Relaxed structures from a DFT study of a Si dangling bond (backed by three C) near the interface of SiO2 on 4H-SiC(11-20)

They can include metastable forms and reference structures, such as a clean host or a free molecule. Learned potentials proposed many of the starting structures, and made any amorphous part.

A periodic cell (C80H3O57Si106, charge -1), relaxed in r2SCAN:
246
Lattice="10.6618 0 0 0 10.0772 0 0.455 0.5969 26.1351" pbc="T T T"
C 8.106 2.118 0.517
Si 2.805 0.166 0.623
C 2.817 2.08 0.601
Si 6.172 2.657 0.594
C 6.418 9.523 0.605
Si 8.114 0.237 0.698
Si 4.585 5.189 0.707
C 4.554 7.088 0.658
C 10.051 7.225 0.743
Si 6.351 7.629 0.66
Si 1.019 2.634 0.78
C 0.931 4.532 0.779
C 6.334 4.603 0.803
Si 9.918 5.352 0.785
C 1.086 9.518 0.758
Si 1.174 7.674 0.886
Si 5.445 0.173 2.147
Si 8.992 2.729 2.107
Si 0.12 0.183 2.22
Si 3.713 2.664 2.187
C 3.688 4.555 2.235
C 7.273 7.11 2.224
Si 3.722 7.718 2.244
Si 9.041 7.779 2.229
C 3.673 9.618 2.194
C 9.01 9.665 2.221
C 5.457 2.038 2.28
C 0.114 2.063 2.272
C 9.022 4.622 2.265
Si 1.917 5.163 2.281
Si 7.237 5.211 2.281
C 1.984 7.035 2.37
Si 2.802 0.175 3.741
Si 8.123 0.202 3.747
C 2.791 2.065 3.749
C 8.132 2.091 3.719
C 6.355 9.62 3.721
Si 1.011 2.683 3.791
Si 6.348 2.684 3.759
C 1.016 4.566 3.817
C 6.349 4.576 3.809
Si 4.581 5.2 3.771
Si 9.906 5.213 3.794
C 4.613 7.102 3.774
C 9.916 7.118 3.782
Si 1.036 7.723 3.817
Si 6.382 7.738 3.754
C 1.027 9.613 3.763
Si 0.133 0.172 5.302
Si 5.467 0.177 5.276
C 0.127 2.063 5.33
C 5.468 2.067 5.326
Si 3.69 2.685 5.288
Si 9.013 2.695 5.28
C 3.689 4.577 5.317
C 9.019 4.583 5.33
Si 1.915 5.206 5.331
Si 7.241 5.21 5.323
C 1.924 7.102 5.348
C 7.254 7.108 5.31
Si 3.703 7.728 5.301
Si 9.024 7.738 5.309
C 3.69 9.617 5.292
C 9.013 9.628 5.298
Si 2.801 0.171 6.831
Si 8.129 0.177 6.834
C 2.797 2.066 6.838
C 8.128 2.07 6.84
Si 4.581 5.208 6.847
C 4.587 7.104 6.843
Si 6.362 7.732 6.837
C 6.353 9.619 6.833
Si 1.019 2.689 6.858
Si 6.349 2.689 6.852
C 1.024 4.578 6.872
C 6.356 4.58 6.867
Si 9.911 5.212 6.854
C 9.915 7.109 6.854
Si 1.03 7.731 6.863
C 1.022 9.619 6.851
C 5.461 2.067 8.402
C 10.79 2.069 8.41
Si 3.683 2.687 8.374
Si 9.014 2.692 8.381
C 3.692 4.577 8.393
C 9.023 4.581 8.394
Si 1.917 5.209 8.4
Si 7.247 5.211 8.391
C 1.921 7.106 8.402
C 7.252 7.107 8.383
Si 3.698 7.728 8.372
Si 9.027 7.733 8.383
C 3.687 9.616 8.379
C 9.016 9.622 8.382
Si 5.464 10.249 8.373
Si 10.793 10.252 8.387
C 2.79 2.061 9.91
C 8.122 2.068 9.929
Si 1.015 2.692 9.95
Si 6.346 2.69 9.939
C 1.031 4.58 9.947
C 6.362 4.579 9.938
Si 4.586 5.206 9.925
Si 9.918 5.211 9.921
C 4.593 7.1 9.904
C 9.924 7.107 9.924
Si 1.034 7.732 9.931
Si 6.368 7.731 9.913
C 1.015 9.624 9.936
C 6.348 9.62 9.922
Si 2.794 10.245 9.916
Si 8.125 10.25 9.917
Si 3.67 2.682 11.439
C 7.281 7.107 11.447
Si 3.706 7.715 11.43
C 5.447 2.069 11.49
C 10.775 2.083 11.518
Si 9.005 2.694 11.464
C 3.698 4.565 11.467
C 9.036 4.582 11.461
Si 1.931 5.212 11.479
Si 7.258 5.21 11.466
C 1.931 7.107 11.465
Si 9.052 7.738 11.46
C 3.68 9.606 11.461
C 9.009 9.625 11.459
Si 5.445 10.254 11.458
Si 10.785 10.261 11.476
C 2.738 2.037 12.923
C 4.651 7.039 12.907
C 8.086 2.051 13.002
Si 6.332 2.691 13.044
C 6.38 4.574 13.026
Si 4.599 5.161 13.009
Si 9.951 5.234 12.974
C 9.955 7.117 13.009
Si 1.075 7.746 13.015
Si 6.386 7.741 12.957
C 1 9.622 13.017
C 6.307 9.632 12.995
Si 2.767 10.235 12.994
Si 8.086 10.23 12.991
Si 1.02 2.727 13.068
C 1.082 4.624 13.056
Si 3.568 2.596 14.447
Si 8.975 2.734 14.45
Si 3.859 7.682 14.404
C 9.037 4.614 14.486
Si 7.286 5.303 14.503
C 2.076 7.208 14.538
C 7.263 7.163 14.508
Si 9.022 7.705 14.533
C 3.722 9.524 14.488
C 8.989 9.561 14.475
Si 10.7 10.22 14.519
C 5.357 2.042 14.574
C 10.72 2.039 14.595
C 3.726 4.5 14.598
Si 1.993 5.328 14.605
Si 5.45 10.223 14.587
H 8.497 9.938 15.379
H 2.872 2.083 15.642
O 4.759 7.264 15.743
O 0.961 5.057 15.835
O 3.06 9.478 15.816
O 6.2 9.467 15.845
O 5.47 2.695 15.89
O 6.435 5.008 15.868
Si 10.015 5.316 15.922
O 9.702 6.927 15.861
O 0.562 9.468 15.873
O 8.449 2.343 15.973
O 0.337 2.432 16.005
Si 4.986 4.287 16.001
Si 6.296 7.82 15.981
Si 1.784 8.406 15.968
Si 9.682 2.807 16.955
O 9.6 4.429 17.227
O 4.352 4.62 17.435
O 6.943 7.484 17.435
O 1.659 7.598 17.351
O 9.681 2.068 18.354
Si 7.166 8.119 18.926
Si 4.552 4.273 18.996
Si 1.736 7.787 18.953
O 8.613 8.864 18.978
O 5.86 9.06 19.141
O 3.315 8.036 19.209
O 3.978 2.812 19.281
O 6.123 4.299 19.347
O 0.635 8.912 19.349
O 3.714 10.431 19.619
O 1.409 6.464 19.836
Si 9.321 2.109 19.929
O 3.76 5.324 19.906
Si 4.412 9.023 19.858
Si 9.841 9.199 20.01
O 7.186 7.076 20.149
O 7.769 2.443 20.158
Si 3.298 1.741 20.255
O 1.705 1.98 20.263
O 9.695 0.653 20.468
O 10.174 3.204 20.746
Si 6.875 3.688 20.651
Si 2.474 5.699 20.806
Si 0.996 2.969 21.333
O 7.742 4.863 21.318
O 1.758 4.391 21.402
O 9.742 8.386 21.389
O 4.604 8.639 21.411
Si 7.176 6.344 21.598
O 5.796 3.244 21.738
O 3.724 1.778 21.804
O 3.019 6.618 22.024
O 5.656 6.35 22.167
Si 4.415 7.367 22.397
Si 5.008 2.205 22.678
O 8.115 7.004 22.728
O 1.017 2.293 22.805
Si 8.996 8.354 22.823
O 5.912 0.915 22.962
O 8.006 9.589 23.101
Si 7.197 0.661 23.918
O 8.08 2.023 23.917
O 4.413 7.903 23.91
O 4.549 2.904 24.032
O 10.142 8.278 23.966
O 10.042 3.751 24.07
Si 0.864 3.125 24.193
O 2.247 3.986 24.363
O 7.619 4.589 24.407
Si 8.623 3.296 24.774
Si 3.686 3.654 25.156
Si 3.969 8.358 25.389
Si 10.3 8.978 25.413
O 6.474 10.399 25.351
O 4.281 5.135 25.525
Si 7.765 5.795 25.511
O 7.462 7.43 25.46
O 0.969 9.95 25.53
O 3.865 9.997 25.479
O 9.147 10.108 25.521
O 0.764 2.434 25.657
O 9.382 5.662 25.68
O 2.478 7.747 25.704
H 1.917 5.516 26.043

A periodic cell (C80H3O57Si106, charge +1), relaxed in HSE06:
246
Lattice="10.6618 0 0 0 10.0772 0 0.455 0.5969 26.1351" pbc="T T T"
C 8.089 2.095 0.504
Si 2.805 0.14 0.626
C 2.824 2.067 0.589
C 6.411 9.524 0.614
Si 8.12 0.178 0.735
Si 4.549 5.19 0.739
C 4.545 7.068 0.667
C 10.051 7.219 0.742
Si 6.33 7.621 0.656
Si 1.022 2.632 0.759
C 0.935 4.527 0.778
C 6.332 4.594 0.816
Si 9.926 5.354 0.787
C 1.082 9.509 0.751
Si 1.176 7.666 0.897
Si 6.498 2.806 0.991
Si 5.454 0.115 2.165
Si 0.135 0.16 2.228
C 5.45 2.019 2.209
Si 3.673 2.669 2.182
Si 9.05 2.735 2.183
C 7.267 7.114 2.213
Si 9.054 7.766 2.238
C 3.678 9.612 2.199
C 9.021 9.654 2.24
C 0.125 2.047 2.255
C 3.683 4.545 2.251
C 9.031 4.62 2.272
Si 1.906 5.159 2.295
Si 7.264 5.242 2.335
Si 3.718 7.706 2.258
C 1.984 7.027 2.377
C 2.797 2.053 3.734
C 8.132 2.083 3.721
C 6.359 9.614 3.725
Si 2.803 0.159 3.754
Si 8.132 0.184 3.77
Si 1.015 2.676 3.8
Si 6.361 2.687 3.807
C 1.018 4.556 3.819
C 6.35 4.57 3.811
Si 4.573 5.199 3.794
Si 9.917 5.214 3.819
C 4.613 7.094 3.776
C 9.916 7.111 3.783
Si 1.038 7.715 3.83
Si 6.377 7.728 3.773
C 1.03 9.605 3.764
Si 0.136 0.162 5.313
Si 5.462 0.156 5.29
C 0.129 2.054 5.32
C 5.458 2.052 5.301
Si 3.679 2.681 5.295
Si 9.022 2.692 5.305
C 3.688 4.569 5.317
C 9.02 4.577 5.329
Si 1.914 5.2 5.345
Si 7.246 5.207 5.347
C 1.923 7.094 5.347
C 7.256 7.101 5.305
Si 3.699 7.719 5.315
Si 9.027 7.73 5.322
C 3.689 9.608 5.29
C 9.016 9.621 5.299
Si 2.798 0.162 6.84
Si 8.128 0.168 6.844
C 2.795 2.057 6.826
C 8.125 2.062 6.831
C 4.587 7.096 6.839
C 9.916 7.102 6.849
Si 6.36 7.723 6.846
C 1.022 9.611 6.846
C 6.352 9.612 6.826
Si 1.018 2.682 6.866
Si 6.351 2.684 6.856
C 1.024 4.57 6.868
C 6.353 4.571 6.861
Si 4.579 5.202 6.86
Si 9.913 5.207 6.867
Si 1.03 7.723 6.873
C 5.457 2.058 8.381
C 10.788 2.061 8.398
Si 3.68 2.681 8.374
Si 9.014 2.686 8.386
C 3.69 4.569 8.386
C 9.022 4.574 8.386
Si 1.917 5.203 8.406
Si 7.248 5.205 8.398
C 1.921 7.098 8.395
C 7.252 7.099 8.373
Si 3.696 7.72 8.378
Si 9.026 7.726 8.388
C 3.685 9.609 8.37
C 9.015 9.614 8.374
Si 5.46 10.241 8.376
Si 10.791 10.245 8.391
C 2.786 2.053 9.894
C 8.118 2.061 9.914
Si 1.013 2.685 9.949
Si 6.344 2.683 9.933
C 1.029 4.573 9.937
C 6.36 4.572 9.927
Si 4.585 5.2 9.926
Si 9.918 5.206 9.921
C 4.593 7.093 9.893
C 9.924 7.1 9.913
Si 1.033 7.726 9.931
Si 6.366 7.723 9.912
C 1.013 9.617 9.924
C 6.346 9.613 9.908
Si 2.79 10.238 9.915
Si 8.122 10.243 9.915
Si 3.667 2.676 11.429
C 9.034 4.575 11.446
C 7.281 7.1 11.433
Si 3.704 7.709 11.425
C 3.678 9.599 11.446
C 9.007 9.618 11.443
Si 5.441 10.248 11.448
C 5.443 2.062 11.468
C 10.772 2.077 11.502
Si 9.002 2.688 11.456
C 3.696 4.558 11.454
Si 1.931 5.207 11.475
Si 7.258 5.204 11.461
C 1.93 7.1 11.453
Si 9.051 7.731 11.454
Si 10.781 10.255 11.469
C 2.733 2.031 12.902
C 4.651 7.032 12.89
Si 6.383 7.737 12.946
C 8.082 2.043 12.98
Si 6.329 2.683 13.028
C 1.081 4.619 13.041
C 6.378 4.566 13.009
Si 4.598 5.155 13
Si 9.951 5.229 12.962
C 9.955 7.11 12.992
Si 1.074 7.741 13.007
C 0.998 9.617 12.998
C 6.304 9.627 12.975
Si 2.764 10.229 12.982
Si 8.082 10.224 12.976
Si 1.016 2.721 13.056
Si 3.568 2.592 14.425
Si 8.975 2.729 14.427
Si 3.859 7.681 14.389
C 9.035 4.609 14.465
Si 7.285 5.299 14.487
C 2.077 7.207 14.526
C 7.261 7.158 14.491
Si 9.02 7.699 14.516
C 3.714 9.523 14.477
C 8.986 9.555 14.454
Si 10.694 10.216 14.5
C 5.356 2.039 14.553
C 10.72 2.037 14.58
C 3.724 4.495 14.58
Si 1.993 5.326 14.591
Si 5.444 10.219 14.568
H 8.492 9.932 15.356
H 2.873 2.08 15.622
O 4.759 7.265 15.723
O 5.476 2.688 15.847
O 6.43 5.006 15.846
O 0.96 5.06 15.815
O 9.698 6.92 15.837
O 0.56 9.464 15.847
O 3.058 9.481 15.783
O 6.2 9.464 15.817
O 8.453 2.34 15.947
Si 10.016 5.314 15.9
O 0.333 2.437 15.965
Si 4.991 4.274 15.978
Si 6.293 7.82 15.962
Si 1.785 8.413 15.953
Si 9.685 2.809 16.919
O 9.602 4.425 17.201
O 4.366 4.586 17.42
O 6.932 7.493 17.422
O 1.667 7.637 17.354
O 9.684 2.069 18.32
Si 7.153 8.121 18.91
Si 4.542 4.308 18.99
Si 1.708 7.833 18.952
O 8.586 8.883 18.976
O 5.843 9.04 19.151
O 3.991 2.859 19.349
O 3.269 8.116 19.252
O 0.595 8.943 19.347
O 6.098 4.363 19.392
O 3.795 10.489 19.725
O 1.38 6.517 19.847
Si 9.307 2.132 19.881
O 3.72 5.376 19.853
Si 4.413 9.042 19.889
Si 9.807 9.233 19.997
O 7.76 2.485 20.119
O 7.198 7.088 20.148
Si 3.321 1.788 20.317
O 1.725 1.983 20.287
O 9.656 0.685 20.457
Si 6.882 3.718 20.647
O 10.169 3.222 20.7
Si 2.451 5.73 20.778
Si 0.981 2.999 21.291
O 7.758 4.877 21.334
O 1.74 4.418 21.382
O 9.703 8.445 21.398
O 4.613 8.634 21.439
Si 7.183 6.357 21.583
O 5.857 3.253 21.789
O 3.713 1.883 21.887
O 3.024 6.601 22.026
O 5.67 6.349 22.175
Si 4.416 7.348 22.388
Si 5.037 2.245 22.712
O 8.113 7.004 22.741
O 0.979 2.327 22.778
Si 8.983 8.358 22.825
O 5.912 0.937 23.013
O 7.975 9.561 23.2
Si 7.2 0.68 23.942
O 8.115 2.025 23.928
O 4.408 7.861 23.923
O 10.132 8.28 23.974
O 4.666 2.911 24.142
O 10.055 3.805 24.076
Si 0.867 3.137 24.157
O 2.261 3.983 24.335
O 7.57 4.536 24.466
Si 8.657 3.311 24.727
Si 3.656 3.654 25.136
Si 3.954 8.332 25.379
Si 10.312 8.976 25.407
O 6.496 10.604 25.438
Si 7.772 5.793 25.498
O 7.427 7.397 25.471
O 0.973 9.952 25.544
O 3.885 9.969 25.497
O 9.157 10.109 25.547
O 0.759 2.458 25.63
O 4.323 5.082 25.561
O 9.369 5.642 25.698
O 2.468 7.734 25.715
H 1.916 5.524 26.043

A periodic cell (C80H3O57Si106, net moment 1 μB), relaxed in HSE06:
246
Lattice="10.6618 0 0 0 10.0772 0 0.455 0.5969 26.1351" pbc="T T T"
C 8.102 2.108 0.53
Si 2.803 0.147 0.633
C 2.828 2.069 0.599
C 6.414 9.523 0.62
Si 8.118 0.205 0.729
Si 4.569 5.188 0.736
C 4.549 7.075 0.669
Si 6.34 7.622 0.669
Si 1.026 2.631 0.777
Si 6.327 2.728 0.777
C 0.934 4.526 0.785
C 6.333 4.601 0.829
Si 9.922 5.35 0.798
C 10.051 7.218 0.751
C 1.08 9.51 0.758
Si 1.175 7.667 0.901
Si 9.016 2.725 2.145
Si 5.449 0.141 2.168
Si 0.128 0.168 2.231
Si 3.695 2.661 2.192
C 7.271 7.109 2.227
Si 9.048 7.769 2.242
C 3.674 9.61 2.203
C 9.017 9.655 2.239
C 5.455 2.026 2.26
C 0.119 2.052 2.267
C 3.685 4.546 2.251
C 9.026 4.616 2.276
Si 1.912 5.156 2.295
Si 7.25 5.222 2.317
Si 3.719 7.708 2.258
C 1.985 7.026 2.381
C 2.793 2.055 3.745
C 8.132 2.083 3.723
C 6.357 9.612 3.729
Si 2.801 0.163 3.753
Si 8.127 0.191 3.764
Si 1.012 2.675 3.798
Si 6.353 2.679 3.782
C 1.017 4.557 3.823
C 6.349 4.568 3.817
Si 4.578 5.195 3.788
Si 9.912 5.209 3.811
C 4.614 7.094 3.779
C 9.917 7.11 3.788
Si 1.037 7.715 3.829
Si 6.381 7.729 3.769
C 1.029 9.605 3.768
Si 0.134 0.164 5.31
Si 5.465 0.164 5.286
C 0.127 2.054 5.327
C 5.463 2.056 5.315
Si 3.685 2.679 5.293
Si 9.016 2.689 5.293
C 3.688 4.569 5.32
C 9.019 4.576 5.333
Si 1.915 5.199 5.341
Si 7.244 5.204 5.338
C 7.256 7.1 5.311
Si 3.702 7.72 5.31
Si 9.026 7.73 5.318
C 3.69 9.609 5.294
C 9.014 9.621 5.302
C 1.925 7.094 5.351
Si 2.799 0.164 6.836
Si 8.128 0.169 6.84
C 2.795 2.058 6.832
C 8.126 2.063 6.835
C 4.588 7.096 6.842
Si 6.361 7.724 6.843
C 1.022 9.612 6.849
C 6.353 9.612 6.83
Si 1.018 2.682 6.862
Si 6.349 2.683 6.853
C 1.024 4.571 6.871
C 6.354 4.572 6.866
Si 4.581 5.202 6.854
Si 9.912 5.206 6.861
C 9.917 7.102 6.853
Si 1.031 7.723 6.869
C 5.459 2.06 8.39
C 10.788 2.062 8.402
Si 3.682 2.682 8.372
Si 9.013 2.687 8.381
C 3.691 4.571 8.389
C 9.022 4.575 8.389
Si 1.917 5.204 8.402
Si 7.248 5.205 8.394
C 1.922 7.099 8.398
C 7.253 7.1 8.377
Si 3.697 7.721 8.374
Si 9.027 7.726 8.385
C 3.686 9.61 8.374
C 9.015 9.615 8.377
Si 5.461 10.243 8.373
Si 10.791 10.246 8.387
C 2.787 2.055 9.899
C 8.119 2.062 9.918
Si 1.014 2.686 9.946
Si 6.344 2.684 9.932
C 1.03 4.574 9.94
C 6.361 4.573 9.93
Si 4.586 5.201 9.923
Si 9.918 5.206 9.918
C 4.594 7.094 9.896
C 9.925 7.101 9.916
Si 1.034 7.727 9.928
Si 6.368 7.725 9.91
C 1.014 9.619 9.926
C 6.347 9.614 9.912
Si 2.792 10.24 9.912
Si 8.123 10.245 9.912
Si 3.668 2.677 11.428
C 9.035 4.577 11.449
C 7.283 7.102 11.436
Si 3.706 7.71 11.423
C 3.679 9.601 11.448
C 9.008 9.62 11.446
Si 5.443 10.249 11.447
C 5.444 2.064 11.473
C 10.772 2.078 11.505
Si 9.002 2.689 11.455
C 3.697 4.56 11.456
Si 1.932 5.208 11.472
Si 7.259 5.205 11.459
C 1.932 7.102 11.455
Si 9.053 7.733 11.452
Si 10.783 10.256 11.467
C 2.733 2.033 12.905
C 4.652 7.034 12.892
Si 6.385 7.738 12.946
C 8.084 2.046 12.986
Si 6.33 2.685 13.028
C 1.082 4.62 13.043
C 6.379 4.569 13.011
Si 4.599 5.157 12.999
Si 9.952 5.23 12.961
C 9.957 7.112 12.993
Si 1.076 7.743 13.005
C 1 9.619 13
C 6.305 9.629 12.978
Si 2.766 10.231 12.981
Si 8.084 10.225 12.976
Si 1.016 2.722 13.055
Si 3.569 2.594 14.425
Si 8.977 2.731 14.43
Si 3.861 7.683 14.388
C 9.036 4.611 14.467
Si 7.285 5.302 14.488
C 2.079 7.208 14.526
C 7.263 7.162 14.493
Si 9.022 7.701 14.515
C 3.715 9.525 14.477
C 8.988 9.557 14.455
Si 10.697 10.218 14.499
C 5.357 2.042 14.555
C 10.722 2.039 14.582
C 3.725 4.497 14.581
Si 1.994 5.328 14.589
Si 5.445 10.222 14.566
H 8.495 9.934 15.358
H 2.877 2.083 15.624
O 4.761 7.271 15.724
O 6.43 5.009 15.848
O 0.962 5.063 15.814
O 9.7 6.923 15.838
O 0.561 9.466 15.848
O 3.058 9.482 15.784
O 6.201 9.47 15.818
O 5.476 2.69 15.851
Si 10.018 5.317 15.899
O 8.458 2.343 15.953
O 0.336 2.439 15.968
Si 4.991 4.277 15.98
Si 6.295 7.826 15.963
Si 1.786 8.413 15.952
Si 9.69 2.813 16.925
O 9.605 4.43 17.202
O 1.667 7.632 17.35
O 4.365 4.589 17.421
O 6.934 7.502 17.423
O 9.695 2.08 18.327
Si 1.715 7.822 18.95
Si 7.154 8.123 18.916
Si 4.545 4.297 18.99
O 8.591 8.878 18.983
O 3.28 8.096 19.239
O 5.846 9.048 19.152
O 3.984 2.846 19.329
O 0.603 8.932 19.344
O 6.104 4.343 19.378
O 3.768 10.475 19.684
O 1.39 6.502 19.838
Si 9.319 2.134 19.893
O 3.731 5.363 19.861
Si 4.409 9.041 19.882
Si 9.816 9.227 20.004
O 7.772 2.486 20.121
O 7.191 7.081 20.141
Si 3.316 1.775 20.301
O 1.722 1.985 20.287
O 9.669 0.682 20.451
Si 6.881 3.712 20.649
O 10.178 3.22 20.716
Si 2.46 5.725 20.782
Si 0.99 2.995 21.312
O 7.746 4.88 21.331
O 1.75 4.415 21.384
O 9.723 8.441 21.402
O 4.601 8.646 21.433
Si 7.178 6.362 21.587
O 5.84 3.242 21.767
O 3.725 1.843 21.861
O 3.022 6.613 22.018
O 5.663 6.364 22.17
Si 4.41 7.364 22.395
Si 5.033 2.231 22.708
O 8.114 7.019 22.726
O 0.996 2.326 22.793
Si 8.99 8.367 22.831
O 5.917 0.933 23.008
O 7.99 9.581 23.169
O 8.101 2.029 23.945
O 4.399 7.878 23.922
Si 7.204 0.677 23.951
O 10.134 8.283 23.978
O 4.625 2.916 24.103
O 10.053 3.782 24.088
Si 0.869 3.136 24.181
O 2.257 3.988 24.352
O 7.595 4.554 24.462
Si 8.653 3.304 24.773
Si 3.666 3.656 25.151
Si 3.957 8.34 25.392
Si 10.304 8.974 25.421
O 6.487 10.522 25.417
Si 7.767 5.791 25.525
O 7.443 7.409 25.479
O 3.874 9.977 25.497
O 9.148 10.102 25.547
O 0.771 2.447 25.646
O 4.309 5.099 25.557
O 0.966 9.949 25.552
O 9.374 5.65 25.702
O 2.47 7.738 25.718
H 1.916 5.521 26.05

A periodic cell (C80H3O57Si106, charge -1), relaxed in HSE06:
246
Lattice="10.6618 0 0 0 10.0772 0 0.455 0.5969 26.1351" pbc="T T T"
C 8.102 2.112 0.542
Si 2.8 0.154 0.639
C 2.821 2.069 0.615
Si 6.167 2.651 0.612
C 6.414 9.515 0.615
Si 8.11 0.229 0.72
Si 4.586 5.18 0.729
C 4.552 7.078 0.671
Si 6.35 7.618 0.678
Si 1.024 2.628 0.793
C 0.932 4.525 0.798
C 6.332 4.594 0.832
Si 9.919 5.345 0.809
C 10.051 7.217 0.759
C 1.078 9.511 0.765
Si 1.174 7.668 0.906
Si 8.99 2.72 2.124
Si 0.12 0.175 2.232
Si 5.446 0.163 2.158
Si 3.714 2.654 2.198
C 7.275 7.102 2.239
Si 9.042 7.771 2.244
C 3.672 9.609 2.206
C 9.01 9.657 2.237
C 5.456 2.028 2.296
C 0.112 2.055 2.283
C 3.687 4.545 2.252
C 9.023 4.614 2.284
Si 1.917 5.153 2.297
Si 7.239 5.203 2.302
Si 3.722 7.71 2.255
C 1.986 7.026 2.385
Si 2.801 0.167 3.749
C 8.132 2.084 3.731
C 6.355 9.612 3.73
Si 8.122 0.195 3.758
C 2.789 2.057 3.756
Si 1.01 2.675 3.799
Si 6.348 2.676 3.77
C 1.016 4.558 3.829
C 6.349 4.568 3.824
Si 4.582 5.192 3.782
Si 9.908 5.207 3.808
C 4.615 7.095 3.782
C 9.918 7.11 3.793
Si 1.036 7.716 3.827
Si 6.383 7.73 3.765
C 1.027 9.605 3.772
Si 0.132 0.166 5.306
Si 5.466 0.17 5.279
C 0.125 2.056 5.336
C 5.466 2.06 5.332
Si 3.69 2.678 5.292
Si 9.013 2.688 5.287
C 3.689 4.571 5.324
C 9.019 4.577 5.339
Si 1.916 5.199 5.338
Si 7.243 5.204 5.332
C 7.256 7.101 5.317
Si 3.704 7.722 5.305
Si 9.025 7.731 5.315
C 3.691 9.61 5.297
C 9.014 9.622 5.304
C 1.926 7.096 5.354
Si 2.801 0.166 6.831
Si 8.128 0.172 6.835
C 2.795 2.06 6.839
C 8.126 2.065 6.842
Si 4.582 5.203 6.85
C 4.589 7.098 6.844
Si 6.363 7.726 6.839
C 6.353 9.614 6.834
Si 1.018 2.683 6.86
Si 6.349 2.684 6.854
C 1.025 4.572 6.876
C 6.356 4.574 6.871
Si 9.913 5.207 6.858
C 9.918 7.104 6.856
Si 1.032 7.725 6.866
C 1.023 9.614 6.852
C 5.46 2.062 8.4
C 10.789 2.064 8.408
Si 3.683 2.683 8.371
Si 9.014 2.688 8.379
C 3.693 4.573 8.392
C 9.024 4.577 8.394
Si 1.919 5.205 8.399
Si 7.249 5.207 8.391
C 1.924 7.101 8.4
C 7.255 7.103 8.381
Si 3.699 7.723 8.37
Si 9.028 7.728 8.382
C 3.687 9.612 8.376
C 9.016 9.617 8.38
Si 5.463 10.245 8.37
Si 10.793 10.248 8.384
C 2.788 2.057 9.903
C 8.12 2.065 9.924
Si 1.015 2.688 9.945
Si 6.345 2.686 9.933
C 1.032 4.576 9.942
C 6.363 4.576 9.934
Si 4.588 5.203 9.92
Si 9.919 5.208 9.916
C 4.596 7.097 9.898
C 9.927 7.104 9.918
Si 1.036 7.729 9.925
Si 6.37 7.727 9.907
C 1.015 9.621 9.929
C 6.349 9.617 9.915
Si 2.793 10.242 9.909
Si 8.125 10.247 9.91
Si 3.669 2.68 11.427
C 7.285 7.105 11.438
Si 3.708 7.713 11.421
Si 9.054 7.736 11.45
C 9.009 9.623 11.448
Si 5.445 10.252 11.445
C 5.445 2.067 11.479
C 10.773 2.081 11.509
Si 9.004 2.691 11.456
C 3.699 4.563 11.458
C 9.037 4.58 11.452
Si 1.933 5.21 11.47
Si 7.26 5.208 11.457
C 1.934 7.104 11.456
C 3.681 9.603 11.45
Si 10.784 10.259 11.465
C 2.735 2.036 12.907
C 4.655 7.037 12.893
Si 6.388 7.741 12.944
C 8.085 2.049 12.991
Si 6.331 2.688 13.029
C 1.084 4.623 13.044
C 6.381 4.572 13.013
Si 4.601 5.16 12.996
Si 9.953 5.233 12.96
C 9.959 7.115 12.995
Si 1.078 7.746 13.002
C 1.001 9.622 13.001
C 6.307 9.631 12.979
Si 2.768 10.233 12.979
Si 8.086 10.228 12.976
Si 1.017 2.725 13.054
Si 3.571 2.598 14.425
Si 8.979 2.734 14.434
Si 3.864 7.687 14.386
C 9.038 4.615 14.468
Si 7.286 5.305 14.487
C 2.081 7.211 14.524
C 7.264 7.165 14.494
Si 9.024 7.704 14.514
C 3.716 9.528 14.476
C 8.99 9.56 14.456
Si 10.699 10.22 14.498
C 5.358 2.046 14.557
C 10.724 2.042 14.585
C 3.727 4.501 14.58
Si 1.996 5.331 14.586
Si 5.446 10.226 14.564
H 8.497 9.936 15.36
H 2.881 2.09 15.626
O 4.763 7.276 15.724
O 6.431 5.013 15.848
O 0.964 5.067 15.812
O 9.702 6.927 15.838
O 0.564 9.468 15.848
O 3.059 9.485 15.784
O 6.202 9.474 15.818
O 5.479 2.695 15.852
Si 10.02 5.321 15.898
O 8.464 2.347 15.96
O 0.341 2.442 15.97
Si 4.991 4.281 15.98
Si 6.297 7.83 15.963
Si 1.788 8.414 15.95
Si 9.697 2.819 16.932
O 9.61 4.437 17.202
O 1.666 7.626 17.342
O 4.36 4.597 17.417
O 6.937 7.508 17.421
O 9.711 2.092 18.335
Si 1.719 7.805 18.945
Si 7.153 8.126 18.919
Si 4.543 4.282 18.985
O 8.593 8.876 18.986
O 5.843 9.053 19.148
O 3.289 8.065 19.224
O 3.97 2.829 19.293
O 0.607 8.916 19.337
O 6.106 4.318 19.355
O 3.726 10.454 19.62
O 1.396 6.481 19.824
Si 9.333 2.135 19.904
O 3.739 5.344 19.866
Si 4.397 9.037 19.867
Si 9.824 9.217 20.008
O 7.784 2.486 20.117
O 7.182 7.075 20.132
Si 3.306 1.754 20.269
O 1.715 1.987 20.286
O 9.683 0.676 20.441
Si 6.877 3.703 20.643
O 10.185 3.215 20.737
Si 2.466 5.716 20.784
Si 1 2.988 21.337
O 7.729 4.881 21.319
O 1.759 4.41 21.387
O 9.74 8.432 21.402
O 4.581 8.661 21.421
Si 7.17 6.365 21.588
O 5.822 3.227 21.736
O 3.743 1.784 21.813
O 3.018 6.626 22.004
O 5.653 6.383 22.159
Si 4.401 7.382 22.397
Si 5.022 2.214 22.69
O 8.112 7.029 22.709
O 1.019 2.328 22.813
Si 8.994 8.373 22.833
O 5.917 0.928 23
O 8.003 9.599 23.131
O 4.386 7.897 23.917
Si 7.201 0.669 23.952
O 8.088 2.022 23.955
O 4.55 2.93 24.03
O 10.134 8.283 23.98
O 10.044 3.752 24.102
Si 0.868 3.135 24.212
O 2.249 3.99 24.393
O 7.623 4.583 24.441
Si 8.629 3.296 24.808
Si 3.693 3.651 25.175
Si 3.96 8.347 25.403
Si 10.296 8.972 25.431
O 6.482 10.402 25.382
Si 7.766 5.783 25.545
O 7.46 7.413 25.486
O 3.862 9.983 25.498
O 9.143 10.098 25.546
O 4.283 5.128 25.551
O 0.963 9.943 25.559
O 0.772 2.431 25.668
O 9.381 5.651 25.711
O 2.472 7.742 25.724
H 1.916 5.511 26.061
